Relaxed point defects in PdMn4 (I4/m)

Each is one defect in a periodic cell, named by the atoms that it adds and removes. Nearby atoms may have rearranged, and its site needn't be the most stable one. Unless it was free, the lattice is the bulk crystal's, which may come from another functional.

One Mn vacancy (Mn47Pd12, net moment 4.5 μB), relaxed in r2SCAN:
59
Lattice="-6.4443 -6.272 -3.5753 6.544 -6.3719 3.5753 -3.3218 9.5079 8.9383" pbc="T T T"
Mn -4.425 -5.643 -1.846
Mn -1.246 -8.836 -0.011
Mn -3.793 -7.554 -0.04
Pd -0.005 -6.296 -0.022
Mn -2.585 -5.034 0.016
Mn -5.168 -3.755 -0.021
Mn -1.271 -2.553 -0.015
Mn -7.745 -2.482 -0.001
Mn -3.854 -1.263 -0.022
Mn -0.511 -10.744 1.761
Mn 0.645 -8.184 1.763
Mn -1.958 -6.94 1.838
Mn 1.995 -5.71 1.772
Mn -0.584 -4.44 1.812
Pd -3.218 -3.145 1.796
Mn -5.868 -1.851 1.796
Mn 0.627 -1.906 1.758
Mn -1.963 -0.614 1.759
Mn -4.535 0.665 1.803
Pd 0.021 -0.004 3.538
Pd 0.05 -6.323 3.593
Mn 3.872 -5.054 3.58
Mn -2.607 -5.044 3.595
Mn 1.307 -3.785 3.571
Mn -5.173 -3.728 3.588
Mn -1.245 -2.524 3.568
Mn -3.83 -1.247 3.577
Pd -6.497 0.046 3.582
Mn -2.616 1.277 3.552
Mn -5.221 2.581 3.639
Mn 0.655 -1.878 5.349
Mn -7.1 1.975 5.348
Mn -0.571 -4.409 5.381
Pd 3.247 -3.157 5.393
Pd -3.192 -3.114 5.379
Mn -1.926 -0.613 5.377
Mn -4.503 0.634 5.36
Mn 1.966 0.588 5.38
Mn -0.594 1.851 5.383
Pd -3.165 3.107 5.363
Mn -2.02 5.704 5.371
Mn -4.046 5.031 6.98
Mn -5.233 2.583 7.068
Mn -1.2 -2.502 7.202
Mn -3.835 -1.245 7.166
Pd 0.016 0.001 7.202
Mn -2.645 1.286 7.184
Mn -1.315 3.794 7.169
Mn -2.704 7.596 7.161
Mn 2.509 -1.337 7.33
Pd -3.207 -3.131 8.935
Mn -1.953 -0.588 8.944
Mn -0.62 1.905 8.948
Mn 0.582 4.438 8.941
Mn -2.059 5.692 8.898
Mn 1.968 0.694 8.952
Pd 0.003 0.003 10.694
Mn 1.261 2.552 10.742
Pd -0.073 6.321 10.694

One Pd vacancy (Mn48Pd11), relaxed in r2SCAN:
59
Lattice="-6.4443 -6.272 -3.5753 6.544 -6.3719 3.5753 -3.3218 9.5079 8.9383" pbc="T T T"
Mn -4.497 -5.68 -1.899
Pd -3.222 -3.136 -1.788
Mn -1.228 -8.865 0.006
Pd 0.05 -6.322 0
Mn -2.635 -5.044 -0.027
Mn -5.217 -3.772 -0.04
Mn -1.299 -2.566 -0.001
Mn 0.601 -1.815 1.643
Mn -0.513 -10.83 1.65
Mn -0.595 -4.417 1.746
Mn -1.966 -0.597 1.668
Mn 0.659 -8.222 1.764
Mn -1.937 -6.924 1.759
Mn 1.996 -5.71 1.77
Pd 3.272 -3.186 1.788
Pd -3.254 -3.139 1.764
Mn -5.883 -1.856 1.773
Mn -1.217 -8.863 3.539
Mn 1.249 -3.766 3.543
Mn -1.269 -2.504 3.534
Mn 2.587 -1.294 3.535
Mn -3.828 -1.247 3.55
Pd -0.015 -0.011 3.526
Mn -2.608 1.283 3.532
Mn 2.655 -7.616 3.559
Pd 0.018 -6.31 3.564
Mn -2.593 -5.009 3.566
Mn 3.771 -5.041 3.577
Mn -5.17 -3.741 3.581
Pd -6.451 0.026 3.585
Mn -5.205 2.571 3.585
Mn 1.983 -5.707 5.354
Mn -0.614 -4.419 5.406
Pd 3.229 -3.162 5.353
Pd -3.207 -3.125 5.413
Mn 0.605 -1.889 5.389
Mn -5.809 -1.842 5.404
Mn -1.953 -0.632 5.404
Mn -4.471 0.63 5.395
Mn 1.947 0.605 5.357
Mn -6.993 1.905 5.361
Mn -0.629 1.873 5.372
Pd -3.241 3.174 5.374
Mn -5.877 4.48 5.38
Mn -2.005 5.727 5.399
Mn 2.661 -1.28 7.165
Pd 0.032 0.003 7.174
Mn -2.627 1.281 7.192
Mn -5.218 2.574 7.168
Mn -1.285 3.788 7.179
Mn -3.881 5.086 7.174
Mn -1.257 -2.539 7.27
Mn -3.824 -1.321 7.295
Mn -2.71 7.694 7.288
Mn -1.923 -0.57 8.939
Mn -1.994 5.729 8.933
Mn 1.994 0.636 8.978
Mn -0.587 1.908 8.965
Mn 1.275 2.544 10.838
